Relaxed structures from a DFT study of these cases:
- bis(cyclopentadienyl)dihydridomolybdenum adsorbed on a full inhibitor layer of acetylacetone (enol) (bound by Hacac → C5H7O2* + ½ H2; 3.4 per nm²) on bare TiN(100)
- the reaction MoCp2H2 → MoH2(C5H5)* + C5H5* (MoCp2H2 = bis(cyclopentadienyl)dihydridomolybdenum) at a full inhibitor layer of acetylacetone (enol) (bound by Hacac → C5H7O2* + ½ H2; 3.4 per nm²) on bare TiN(100)
- the reaction [C5H7O2]* + MoCp2H2 → H* + [C5H7O2]MoH(C5H5)2* (MoCp2H2 = bis(cyclopentadienyl)dihydridomolybdenum) at a full inhibitor layer of acetylacetone (enol) (bound by Hacac → C5H7O2* + ½ H2; 3.4 per nm²) on bare TiN(100)
- bis(cyclopentadienyl)dihydridomolybdenum adsorbed on a full inhibitor layer of acetylacetone (enol) (bound by Hacac → C5H7O2* + ½ H2; 3.4 per nm²), less one molecule per cell, on bare TiN(100)
- the reaction [C5H7O2]* + MoCp2H2 → H* + [C5H7O2]MoH(C5H5)2* (MoCp2H2 = bis(cyclopentadienyl)dihydridomolybdenum) at a full inhibitor layer of acetylacetone (enol) (bound by Hacac → C5H7O2* + ½ H2; 3.4 per nm²), less one molecule per cell, on bare TiN(100)
- the reaction MoCp2H2 → MoH2(C5H5)* + C5H5* (MoCp2H2 = bis(cyclopentadienyl)dihydridomolybdenum) at a full inhibitor layer of acetylacetone (enol) (bound by Hacac → C5H7O2* + ½ H2; 3.4 per nm²), less one molecule per cell, on bare TiN(100)

They can include metastable forms and reference structures, such as a clean host or a free molecule. Learned potentials proposed many of the starting structures, and made any amorphous part.

A slab (C35H47MoN80O10Ti80), relaxed in r2SCAN+rVV10 with the first 80 atoms held:
253
Lattice="13.3585 0 0 0 13.3585 0 0 0 30" pbc="T T F"
N 0 0 6
N 6.679 0 6
Ti 4.676 0.668 6
Ti 11.355 0.668 6
N 2.672 1.336 6
N 9.351 1.336 6
Ti 0.668 2.004 6
Ti 7.347 2.004 6
N 5.343 2.672 6
N 12.023 2.672 6
Ti 3.34 3.34 6
Ti 10.019 3.34 6
N 1.336 4.008 6
N 8.015 4.008 6
Ti 6.011 4.676 6
Ti 12.691 4.676 6
N 4.008 5.343 6
N 10.687 5.343 6
Ti 2.004 6.011 6
Ti 8.683 6.011 6
N 0 6.679 6
N 6.679 6.679 6
Ti 4.676 7.347 6
Ti 11.355 7.347 6
N 2.672 8.015 6
N 9.351 8.015 6
Ti 0.668 8.683 6
Ti 7.347 8.683 6
N 5.343 9.351 6
N 12.023 9.351 6
Ti 3.34 10.019 6
Ti 10.019 10.019 6
N 1.336 10.687 6
N 8.015 10.687 6
Ti 6.011 11.355 6
Ti 12.691 11.355 6
N 4.008 12.023 6
N 10.687 12.023 6
Ti 2.004 12.691 6
Ti 8.683 12.691 6
Ti 0 0 8.112
Ti 6.679 0 8.112
N 4.676 0.668 8.112
N 11.355 0.668 8.112
Ti 2.672 1.336 8.112
Ti 9.351 1.336 8.112
N 0.668 2.004 8.112
N 7.347 2.004 8.112
Ti 5.343 2.672 8.112
Ti 12.023 2.672 8.112
N 3.34 3.34 8.112
N 10.019 3.34 8.112
Ti 1.336 4.008 8.112
Ti 8.015 4.008 8.112
N 6.011 4.676 8.112
N 12.691 4.676 8.112
Ti 4.008 5.343 8.112
Ti 10.687 5.343 8.112
N 2.004 6.011 8.112
N 8.683 6.011 8.112
Ti 0 6.679 8.112
Ti 6.679 6.679 8.112
N 4.676 7.347 8.112
N 11.355 7.347 8.112
Ti 2.672 8.015 8.112
Ti 9.351 8.015 8.112
N 0.668 8.683 8.112
N 7.347 8.683 8.112
Ti 5.343 9.351 8.112
Ti 12.023 9.351 8.112
N 3.34 10.019 8.112
N 10.019 10.019 8.112
Ti 1.336 10.687 8.112
Ti 8.015 10.687 8.112
N 6.011 11.355 8.112
N 12.691 11.355 8.112
Ti 4.008 12.023 8.112
Ti 10.687 12.023 8.112
N 2.004 12.691 8.112
N 8.683 12.691 8.112
N 0 0.001 10.243
N 6.678 0.005 10.242
Ti 4.641 0.662 10.224
Ti 11.319 0.652 10.226
Ti 0.699 2.004 10.229
Ti 7.376 2.011 10.233
N 5.342 2.675 10.239
N 12.022 2.668 10.237
Ti 3.31 3.335 10.237
Ti 9.991 3.33 10.23
Ti 6.041 4.693 10.222
Ti 12.723 4.681 10.215
N 4.006 5.341 10.247
N 10.689 5.338 10.24
Ti 1.981 6.022 10.232
Ti 8.658 5.998 10.213
Ti 11.379 7.341 10.222
Ti 4.67 7.35 10.236
N 9.36 8.015 10.234
Ti 0.694 8.675 10.227
Ti 7.343 8.657 10.205
N 12.03 9.35 10.237
N 5.339 9.351 10.24
Ti 3.321 10.028 10.229
Ti 10.027 10.048 10.208
N 8.01 10.689 10.236
Ti 5.99 11.361 10.223
Ti 12.696 11.35 10.23
Ti 2.031 12.681 10.229
Ti 8.712 12.707 10.22
N 2.672 1.334 10.271
N 9.351 1.338 10.269
N 1.336 4.01 10.264
N 8.013 4.006 10.262
N 0 6.683 10.258
N 6.671 6.682 10.254
N 2.678 8.014 10.269
N 1.333 10.687 10.264
N 4.01 12.018 10.263
N 10.695 12.022 10.26
Ti 5.338 2.675 12.214
Ti 12.012 2.67 12.208
Ti 10.684 5.35 12.22
Ti 4.007 5.357 12.231
Ti 9.353 8.018 12.209
Ti 5.353 9.344 12.225
Ti 12.02 9.352 12.221
Ti 8.021 10.682 12.21
Ti 13.354 13.347 12.219
Ti 6.679 13.352 12.218
N 4.699 0.674 12.329
N 11.377 0.67 12.334
N 0.65 1.994 12.334
N 7.328 1.998 12.343
N 5.988 4.676 12.315
N 12.663 4.67 12.297
N 2.018 6.004 12.318
N 8.709 6.024 12.32
N 4.681 7.344 12.348
N 11.334 7.352 12.35
N 0.655 8.685 12.297
N 7.363 8.704 12.329
N 3.357 10.009 12.305
N 10.014 9.996 12.338
N 12.687 11.352 12.329
N 1.989 12.694 12.308
N 8.661 12.68 12.324
Ti 2.671 1.325 12.433
Ti 9.354 1.33 12.433
N 3.353 3.352 12.37
N 10.034 3.355 12.36
Ti 1.338 3.996 12.394
Ti 8.023 4.005 12.391
Ti 0.011 6.674 12.391
Ti 6.708 6.68 12.388
Ti 2.676 8.026 12.437
Ti 1.341 10.685 12.425
N 6.038 11.344 12.352
Ti 4.006 12.02 12.414
Ti 10.681 12.022 12.416
O 2.756 1.253 14.427
O 9.458 1.284 14.418
O 1.004 4.107 14.392
O 7.737 4.177 14.394
O 13.271 6.721 14.384
O 6.771 6.832 14.401
O 2.589 8.062 14.397
O 1.329 10.654 14.365
O 4.039 12.027 14.373
O 10.608 11.977 14.384
H 12.101 2.159 14.798
H 5.398 2.349 14.805
H 0.439 1.777 15.137
H 7.071 1.881 15.143
C -0.001 3.881 15.135
C 6.73 4.001 15.149
C 12.978 2.444 15.4
C 6.287 2.587 15.409
C 12.636 6.255 15.38
C 6.163 6.406 15.431
C 3.224 1.241 15.609
C 9.75 1.166 15.648
H 11.099 7.701 15.631
C 2.211 8.109 15.609
C 1.29 10.45 15.617
C 10.471 12.12 15.637
C 4.275 12.317 15.583
C 12.581 4.895 15.717
H 4.796 7.999 15.708
H 3.119 3.364 15.814
C 6.02 5.049 15.754
H 9.829 3.285 15.889
H 5.884 10.949 15.857
H 3.106 6.195 15.953
H 13.259 12.027 15.989
H 11.562 10.342 16.119
C 3.924 0.173 16.189
C 11.915 7.265 16.218
C 1.666 9.247 16.23
C 5.554 7.47 16.294
H 9.822 10.206 16.301
C 10.151 13.33 16.266
H 12.67 2.295 16.437
H 5.97 2.446 16.443
C 2.983 2.478 16.437
C 2.377 6.853 16.424
H 12.611 8.077 16.446
H 4.326 10.372 16.439
C 4.974 11.252 16.383
C 0.801 11.606 16.444
H 1.561 12.394 16.434
C 9.613 2.405 16.497
H 11.885 4.609 16.498
H 1.43 6.308 16.463
C 10.674 10.876 16.46
H 5.351 4.795 16.568
H 6.325 8.198 16.551
H 1.947 2.499 16.784
H 8.546 5.334 16.816
H 8.587 2.511 16.861
H 8.438 7.995 17.029
H 11.51 6.847 17.135
H 4.223 0.3 17.222
H 5.118 7.076 17.208
H 3.635 2.52 17.308
H 1.503 9.177 17.299
H 10.22 13.348 17.347
H 10.273 2.368 17.364
H 2.676 7.075 17.449
H 5.225 11.58 17.391
H 10.757 11.086 17.526
H 0.597 11.327 17.478
C 8.986 5.916 17.61
C 8.895 7.327 17.741
H 6.859 5.6 18.548
C 9.733 5.412 18.702
H 9.947 4.373 18.887
C 9.61 7.692 18.928
H 5.772 8.605 19.117
H 9.765 8.698 19.285
C 10.126 6.5 19.534
Mo 7.853 6.478 19.579
H 4.813 6.173 19.736
C 6.144 7.955 19.893
H 7.948 4.9 20.155
C 5.621 6.68 20.239
H 10.742 6.434 20.416
C 7.212 8.232 20.807
H 7.792 9.14 20.837
C 6.353 6.173 21.338
C 7.348 7.122 21.702
H 6.197 5.216 21.808
H 8.031 7.038 22.531

A slab (C35H47MoN80O10Ti80), relaxed in r2SCAN+rVV10 with the first 80 atoms held:
253
Lattice="13.3585 0 0 0 13.3585 0 0 0 30" pbc="T T F"
N 0 0 6
N 6.679 0 6
Ti 4.676 0.668 6
Ti 11.355 0.668 6
N 2.672 1.336 6
N 9.351 1.336 6
Ti 0.668 2.004 6
Ti 7.347 2.004 6
N 5.343 2.672 6
N 12.023 2.672 6
Ti 3.34 3.34 6
Ti 10.019 3.34 6
N 1.336 4.008 6
N 8.015 4.008 6
Ti 6.011 4.676 6
Ti 12.691 4.676 6
N 4.008 5.343 6
N 10.687 5.343 6
Ti 2.004 6.011 6
Ti 8.683 6.011 6
N 0 6.679 6
N 6.679 6.679 6
Ti 4.676 7.347 6
Ti 11.355 7.347 6
N 2.672 8.015 6
N 9.351 8.015 6
Ti 0.668 8.683 6
Ti 7.347 8.683 6
N 5.343 9.351 6
N 12.023 9.351 6
Ti 3.34 10.019 6
Ti 10.019 10.019 6
N 1.336 10.687 6
N 8.015 10.687 6
Ti 6.011 11.355 6
Ti 12.691 11.355 6
N 4.008 12.023 6
N 10.687 12.023 6
Ti 2.004 12.691 6
Ti 8.683 12.691 6
Ti 0 0 8.112
Ti 6.679 0 8.112
N 4.676 0.668 8.112
N 11.355 0.668 8.112
Ti 2.672 1.336 8.112
Ti 9.351 1.336 8.112
N 0.668 2.004 8.112
N 7.347 2.004 8.112
Ti 5.343 2.672 8.112
Ti 12.023 2.672 8.112
N 3.34 3.34 8.112
N 10.019 3.34 8.112
Ti 1.336 4.008 8.112
Ti 8.015 4.008 8.112
N 6.011 4.676 8.112
N 12.691 4.676 8.112
Ti 4.008 5.343 8.112
Ti 10.687 5.343 8.112
N 2.004 6.011 8.112
N 8.683 6.011 8.112
Ti 0 6.679 8.112
Ti 6.679 6.679 8.112
N 4.676 7.347 8.112
N 11.355 7.347 8.112
Ti 2.672 8.015 8.112
Ti 9.351 8.015 8.112
N 0.668 8.683 8.112
N 7.347 8.683 8.112
Ti 5.343 9.351 8.112
Ti 12.023 9.351 8.112
N 3.34 10.019 8.112
N 10.019 10.019 8.112
Ti 1.336 10.687 8.112
Ti 8.015 10.687 8.112
N 6.011 11.355 8.112
N 12.691 11.355 8.112
Ti 4.008 12.023 8.112
Ti 10.687 12.023 8.112
N 2.004 12.691 8.112
N 8.683 12.691 8.112
N 0.001 0.001 10.243
N 6.677 0.005 10.243
Ti 4.64 0.663 10.224
Ti 11.32 0.652 10.225
Ti 0.699 2.004 10.23
Ti 7.375 2.011 10.235
N 5.342 2.675 10.241
N 12.021 2.668 10.236
Ti 3.31 3.335 10.237
Ti 9.988 3.33 10.233
Ti 6.042 4.693 10.225
Ti 12.721 4.68 10.214
N 4.006 5.341 10.247
N 10.687 5.338 10.239
Ti 1.981 6.021 10.23
Ti 8.656 5.997 10.215
Ti 11.377 7.341 10.22
Ti 4.671 7.351 10.234
N 9.359 8.014 10.234
Ti 0.694 8.675 10.226
Ti 7.342 8.656 10.206
N 12.03 9.35 10.236
N 5.339 9.352 10.239
Ti 3.322 10.029 10.229
Ti 10.027 10.047 10.207
N 8.01 10.689 10.236
Ti 5.99 11.361 10.224
Ti 12.698 11.351 10.229
Ti 2.031 12.682 10.23
Ti 8.711 12.707 10.219
N 2.671 1.334 10.271
N 9.35 1.338 10.27
N 1.335 4.01 10.266
N 8.012 4.005 10.263
N -0.001 6.684 10.257
N 6.671 6.681 10.257
N 2.678 8.015 10.268
N 1.334 10.687 10.265
N 4.01 12.019 10.264
N 10.695 12.021 10.257
Ti 5.337 2.675 12.216
Ti 12.01 2.668 12.209
Ti 10.684 5.347 12.22
Ti 4.005 5.357 12.229
Ti 9.35 8.017 12.207
Ti 5.353 9.346 12.225
Ti 12.02 9.352 12.218
Ti 8.021 10.683 12.209
Ti 13.356 13.347 12.219
Ti 6.679 13.353 12.22
N 4.698 0.676 12.329
N 11.378 0.669 12.33
N 0.648 1.996 12.338
N 7.327 1.996 12.348
N 5.985 4.676 12.323
N 12.662 4.673 12.292
N 2.014 6.005 12.321
N 8.707 6.023 12.321
N 4.68 7.346 12.343
N 11.332 7.351 12.344
N 0.656 8.685 12.298
N 7.362 8.704 12.329
N 3.358 10.011 12.304
N 10.014 9.993 12.338
N 12.691 11.351 12.328
N 1.989 12.694 12.309
N 8.662 12.678 12.323
Ti 2.669 1.33 12.432
Ti 9.355 1.325 12.436
N 3.349 3.354 12.37
N 10.034 3.352 12.362
Ti 1.332 4.001 12.391
Ti 8.02 4.004 12.397
Ti 0.013 6.679 12.381
Ti 6.704 6.68 12.397
Ti 2.679 8.025 12.433
Ti 1.342 10.681 12.426
N 6.039 11.345 12.353
Ti 4.006 12.023 12.416
Ti 10.685 12.019 12.411
O 9.468 1.247 14.421
O 2.75 1.264 14.425
O 0.96 4.125 14.414
O 7.755 4.182 14.395
O 13.239 6.736 14.39
O 6.774 6.833 14.406
O 2.611 8.061 14.389
O 1.337 10.637 14.376
O 4.038 12.038 14.374
O 10.636 11.965 14.368
H 12.029 2.146 14.807
H 5.418 2.426 14.849
H 0.386 1.79 15.102
C 13.277 3.886 15.098
H 7.071 1.895 15.181
C 6.796 4.025 15.214
H 11.059 7.832 15.182
C 12.462 6.241 15.265
C 12.921 2.446 15.378
C 6.312 2.622 15.461
C 6.271 6.438 15.503
C 3.216 1.255 15.607
C 12.418 4.884 15.603
C 2.175 8.056 15.584
C 1.267 10.399 15.62
C 10.489 12.081 15.623
C 4.263 12.328 15.586
C 9.736 1.11 15.655
H 3.179 3.379 15.825
H 1.732 6.002 15.822
H 4.935 8.052 15.847
H 9.66 3.221 15.908
C 6.168 5.09 15.879
C 11.553 7.225 15.946
H 5.862 10.952 15.887
H 13.306 12.037 16.003
H 11.659 10.362 16.127
C 3.916 0.187 16.189
C 1.596 9.169 16.213
H 9.923 10.113 16.159
H 11.647 4.565 16.295
H 3.368 6.421 16.271
C 2.333 6.761 16.33
C 10.142 13.271 16.266
H 12.644 2.302 16.425
C 2.973 2.493 16.43
C 5.732 7.528 16.383
H 4.29 10.38 16.434
C 10.713 10.825 16.417
C 4.943 11.258 16.395
C 9.559 2.327 16.521
H 5.988 2.471 16.492
H 12.169 7.911 16.538
C 0.807 11.55 16.472
H 1.608 12.295 16.516
H 10.805 6.756 16.584
H 6.527 8.256 16.554
H 1.918 2.552 16.71
H 5.538 4.856 16.729
H 8.555 2.343 16.955
H 8.897 5.273 17.031
H 4.207 0.311 17.224
H 3.572 2.507 17.34
H 5.369 7.167 17.343
H 1.391 9.074 17.273
H 10.189 13.276 17.348
H 10.265 2.348 17.352
H 2.032 6.835 17.375
H 8.632 8.584 17.355
H 5.175 11.578 17.41
H 10.692 10.989 17.494
H 0.552 11.248 17.487
C 9.002 5.099 18.091
C 8.708 8.578 18.43
H 7.019 4.244 18.62
H 11.106 5.719 18.571
H 10.888 8.226 18.8
C 8.012 4.523 18.931
C 10.159 5.328 18.909
H 6.616 8.974 19.088
H 6.927 6.578 19.202
C 9.9 8.386 19.202
C 7.649 8.808 19.348
Mo 8.542 6.674 19.66
C 8.532 4.414 20.243
C 9.863 4.914 20.249
C 9.565 8.482 20.592
C 8.169 8.747 20.663
H 8 4.035 21.1
H 10.534 4.924 21.091
H 7.72 6.462 21.115
H 10.243 8.424 21.427
H 7.597 8.861 21.569

A slab (C25H35N80O10Ti80), relaxed in r2SCAN+rVV10 with the first 80 atoms held:
230
Lattice="13.3585 0 0 0 13.3585 0 0 0 25" pbc="T T F"
N 0 0 6
N 6.679 0 6
Ti 4.676 0.668 6
Ti 11.355 0.668 6
N 2.672 1.336 6
N 9.351 1.336 6
Ti 0.668 2.004 6
Ti 7.347 2.004 6
N 5.343 2.672 6
N 12.023 2.672 6
Ti 3.34 3.34 6
Ti 10.019 3.34 6
N 1.336 4.008 6
N 8.015 4.008 6
Ti 6.011 4.676 6
Ti 12.691 4.676 6
N 4.008 5.343 6
N 10.687 5.343 6
Ti 2.004 6.011 6
Ti 8.683 6.011 6
N 0 6.679 6
N 6.679 6.679 6
Ti 4.676 7.347 6
Ti 11.355 7.347 6
N 2.672 8.015 6
N 9.351 8.015 6
Ti 0.668 8.683 6
Ti 7.347 8.683 6
N 5.343 9.351 6
N 12.023 9.351 6
Ti 3.34 10.019 6
Ti 10.019 10.019 6
N 1.336 10.687 6
N 8.015 10.687 6
Ti 6.011 11.355 6
Ti 12.691 11.355 6
N 4.008 12.023 6
N 10.687 12.023 6
Ti 2.004 12.691 6
Ti 8.683 12.691 6
Ti 0 0 8.112
Ti 6.679 0 8.112
N 4.676 0.668 8.112
N 11.355 0.668 8.112
Ti 2.672 1.336 8.112
Ti 9.351 1.336 8.112
N 0.668 2.004 8.112
N 7.347 2.004 8.112
Ti 5.343 2.672 8.112
Ti 12.023 2.672 8.112
N 3.34 3.34 8.112
N 10.019 3.34 8.112
Ti 1.336 4.008 8.112
Ti 8.015 4.008 8.112
N 6.011 4.676 8.112
N 12.691 4.676 8.112
Ti 4.008 5.343 8.112
Ti 10.687 5.343 8.112
N 2.004 6.011 8.112
N 8.683 6.011 8.112
Ti 0 6.679 8.112
Ti 6.679 6.679 8.112
N 4.676 7.347 8.112
N 11.355 7.347 8.112
Ti 2.672 8.015 8.112
Ti 9.351 8.015 8.112
N 0.668 8.683 8.112
N 7.347 8.683 8.112
Ti 5.343 9.351 8.112
Ti 12.023 9.351 8.112
N 3.34 10.019 8.112
N 10.019 10.019 8.112
Ti 1.336 10.687 8.112
Ti 8.015 10.687 8.112
N 6.011 11.355 8.112
N 12.691 11.355 8.112
Ti 4.008 12.023 8.112
Ti 10.687 12.023 8.112
N 2.004 12.691 8.112
N 8.683 12.691 8.112
N 0.001 0.001 10.243
N 6.678 0.005 10.242
Ti 4.64 0.662 10.223
Ti 11.32 0.652 10.225
Ti 0.7 2.004 10.229
Ti 7.376 2.01 10.232
N 5.342 2.675 10.239
N 12.022 2.669 10.236
Ti 3.31 3.335 10.236
Ti 9.989 3.331 10.231
Ti 6.042 4.694 10.223
Ti 12.723 4.682 10.215
N 4.007 5.341 10.248
N 10.688 5.338 10.24
Ti 1.981 6.022 10.232
Ti 8.656 5.998 10.214
Ti 11.379 7.341 10.222
Ti 4.672 7.35 10.233
N 9.359 8.015 10.234
Ti 0.693 8.674 10.228
Ti 7.342 8.657 10.206
N 12.03 9.349 10.237
N 5.339 9.352 10.238
Ti 3.321 10.029 10.228
Ti 10.027 10.048 10.209
N 8.01 10.689 10.236
Ti 5.99 11.361 10.223
Ti 12.697 11.35 10.231
Ti 2.031 12.682 10.23
Ti 8.712 12.707 10.22
N 2.672 1.334 10.27
N 9.351 1.338 10.268
N 1.336 4.01 10.264
N 8.013 4.006 10.259
N 0 6.684 10.261
N 6.671 6.681 10.256
N 2.678 8.015 10.268
N 1.333 10.687 10.265
N 4.01 12.019 10.263
N 10.695 12.021 10.26
Ti 5.338 2.675 12.213
Ti 12.012 2.67 12.207
Ti 10.684 5.348 12.219
Ti 4.008 5.356 12.231
Ti 9.35 8.017 12.208
Ti 5.353 9.347 12.224
Ti 12.02 9.353 12.221
Ti 8.021 10.683 12.21
Ti 13.355 13.347 12.219
Ti 6.679 13.353 12.218
N 4.699 0.675 12.327
N 11.377 0.67 12.332
N 0.65 1.995 12.335
N 7.327 1.996 12.342
N 5.986 4.675 12.32
N 12.663 4.671 12.298
N 2.017 6.005 12.322
N 8.708 6.024 12.32
N 4.681 7.346 12.341
N 11.332 7.352 12.348
N 0.656 8.683 12.301
N 7.361 8.704 12.33
N 3.358 10.012 12.301
N 10.013 9.995 12.338
N 12.689 11.352 12.331
N 1.989 12.695 12.31
N 8.662 12.68 12.324
Ti 2.671 1.327 12.433
Ti 9.356 1.328 12.431
N 3.353 3.353 12.368
N 10.036 3.354 12.357
Ti 1.338 3.998 12.389
Ti 8.022 4.004 12.392
Ti 0.011 6.676 12.393
Ti 6.702 6.68 12.398
Ti 2.681 8.025 12.432
Ti 1.342 10.682 12.426
N 6.038 11.345 12.352
Ti 4.006 12.021 12.413
Ti 10.682 12.022 12.416
O 2.759 1.263 14.425
O 9.467 1.287 14.419
O 1.001 4.109 14.402
O 7.756 4.161 14.375
O 13.243 6.721 14.403
O 6.759 6.828 14.409
O 2.628 8.074 14.387
O 1.335 10.637 14.374
O 4.033 12.033 14.37
O 10.608 11.979 14.381
H 12.087 2.134 14.815
H 5.437 2.402 14.843
H 0.442 1.766 15.099
C 13.343 3.866 15.121
H 7.088 1.872 15.186
C 6.81 4.003 15.208
C 12.553 6.224 15.347
C 12.983 2.423 15.387
H 11.072 7.746 15.426
C 6.327 2.601 15.46
C 6.318 6.42 15.526
C 3.223 1.248 15.608
C 2.207 8.073 15.586
C 1.266 10.402 15.618
C 10.447 12.109 15.632
C 4.253 12.315 15.585
C 9.74 1.157 15.651
C 12.526 4.863 15.68
H 3.199 3.373 15.827
H 1.846 6 15.805
H 9.676 3.278 15.894
C 6.203 5.069 15.888
H 5.833 10.916 15.876
H 5.13 8.127 15.995
H 13.248 11.992 15.993
C 11.714 7.199 16.122
H 11.525 10.326 16.122
C 3.91 0.173 16.191
C 1.622 9.182 16.216
H 9.778 10.187 16.245
H 3.444 6.493 16.319
C 2.392 6.785 16.336
C 10.125 13.314 16.267
H 12.71 2.268 16.433
C 2.994 2.488 16.434
H 11.801 4.549 16.421
H 4.256 10.369 16.436
C 10.624 10.854 16.443
C 4.922 11.236 16.39
C 9.59 2.386 16.514
H 5.998 2.456 16.489
C 5.888 7.503 16.476
C 0.769 11.543 16.463
H 1.542 12.317 16.496
H 12.379 7.936 16.581
H 1.943 2.554 16.727
H 6.749 8.147 16.675
H 5.607 4.831 16.762
H 11.106 6.723 16.889
H 8.601 2.404 16.98
H 4.2 0.293 17.227
H 10.329 2.402 17.316
H 3.603 2.498 17.337
H 1.424 9.088 17.277
H 10.174 13.323 17.349
H 2.046 6.842 17.368
H 5.504 7.119 17.42
H 5.166 11.554 17.403
H 10.671 11.047 17.514
H 0.53 11.239 17.482
